Relaxed structures from a DFT study of the reaction Ru(C2H5)Cp(CO)2* → Ru(CH3CH)Cp(CO)2* + H* on Ru(0001) precovered with 10.1 H per nm²

They can include metastable forms and reference structures, such as a clean host or a free molecule. Learned potentials proposed many of the starting structures, and made any amorphous part.

A slab (H16Ru100), relaxed in rev-vdW-DF2 with the first 50 atoms held:
116
Lattice="13.5531 0 0 -6.7765 11.7373 0 0 0 25" pbc="T T F"
Ru 0 1.565 6
Ru 2.711 1.565 6
Ru 5.421 1.565 6
Ru 8.132 1.565 6
Ru 10.842 1.565 6
Ru -1.355 3.912 6
Ru 1.355 3.912 6
Ru 4.066 3.912 6
Ru 6.777 3.912 6
Ru 9.487 3.912 6
Ru -2.711 6.26 6
Ru 0 6.26 6
Ru 2.711 6.26 6
Ru 5.421 6.26 6
Ru 8.132 6.26 6
Ru -4.066 8.607 6
Ru -1.355 8.607 6
Ru 1.355 8.607 6
Ru 4.066 8.607 6
Ru 6.776 8.607 6
Ru -5.421 10.955 6
Ru -2.711 10.955 6
Ru 0 10.955 6
Ru 2.711 10.955 6
Ru 5.421 10.955 6
Ru 1.355 0.782 8.138
Ru 4.066 0.782 8.138
Ru 6.777 0.782 8.138
Ru 9.487 0.782 8.138
Ru 12.198 0.782 8.138
Ru 0 3.13 8.138
Ru 2.711 3.13 8.138
Ru 5.421 3.13 8.138
Ru 8.132 3.13 8.138
Ru 10.843 3.13 8.138
Ru -1.355 5.477 8.138
Ru 1.355 5.477 8.138
Ru 4.066 5.477 8.138
Ru 6.777 5.477 8.138
Ru 9.487 5.477 8.138
Ru -2.711 7.825 8.138
Ru 0 7.825 8.138
Ru 2.711 7.825 8.138
Ru 5.421 7.825 8.138
Ru 8.132 7.825 8.138
Ru -4.066 10.172 8.138
Ru -1.355 10.172 8.138
Ru 1.355 10.172 8.138
Ru 4.066 10.172 8.138
Ru 6.777 10.172 8.138
Ru -0.001 1.565 10.268
Ru 2.713 1.564 10.271
Ru 5.424 1.562 10.268
Ru 8.134 1.566 10.256
Ru 10.841 1.564 10.269
Ru -1.357 3.914 10.265
Ru 1.354 3.913 10.258
Ru 4.068 3.915 10.264
Ru 6.776 3.913 10.262
Ru 9.489 3.913 10.259
Ru -2.708 6.257 10.261
Ru 0.007 6.261 10.262
Ru 2.705 6.263 10.262
Ru 5.418 6.263 10.272
Ru 8.133 6.258 10.264
Ru -4.061 8.606 10.267
Ru -1.35 8.603 10.257
Ru 1.357 8.606 10.271
Ru 4.061 8.605 10.251
Ru 6.777 8.606 10.264
Ru -5.419 10.955 10.271
Ru -2.706 10.953 10.269
Ru 0.006 10.952 10.256
Ru 2.713 10.951 10.267
Ru 5.42 10.956 10.264
Ru -1.32 5.497 12.346
Ru 1.356 5.482 12.323
Ru 4.034 5.498 12.344
Ru 0.011 7.816 12.326
Ru 2.71 7.823 12.323
Ru 5.392 7.848 12.342
Ru 4.058 10.141 12.341
Ru 1.359 10.165 12.328
Ru 1.36 0.781 12.392
Ru 4.066 0.779 12.392
Ru 6.798 0.752 12.364
Ru 9.464 0.75 12.368
Ru 12.2 0.759 12.391
Ru 5.4 3.14 12.393
Ru 8.132 3.11 12.386
Ru 10.867 3.139 12.392
Ru 0.013 3.159 12.362
Ru 2.698 3.16 12.362
Ru 6.755 5.487 12.394
Ru 9.506 5.49 12.391
Ru -2.676 7.82 12.363
Ru 8.113 7.838 12.392
Ru -4.06 10.173 12.392
Ru -1.319 10.15 12.362
Ru 6.759 10.162 12.362
H 2.715 0 13.442
H 6.79 2.337 13.411
H 9.475 2.338 13.411
H -1.357 2.366 13.42
H 1.354 2.404 13.428
H 4.064 2.374 13.427
H -2.69 4.71 13.422
H 5.396 4.711 13.426
H 8.132 4.694 13.403
H -4.052 7.036 13.415
H 6.749 7.052 13.422
H -2.658 9.364 13.422
H 8.113 9.374 13.433
H -1.305 11.709 13.421
H 4.031 11.696 13.418
H 6.754 11.726 13.434
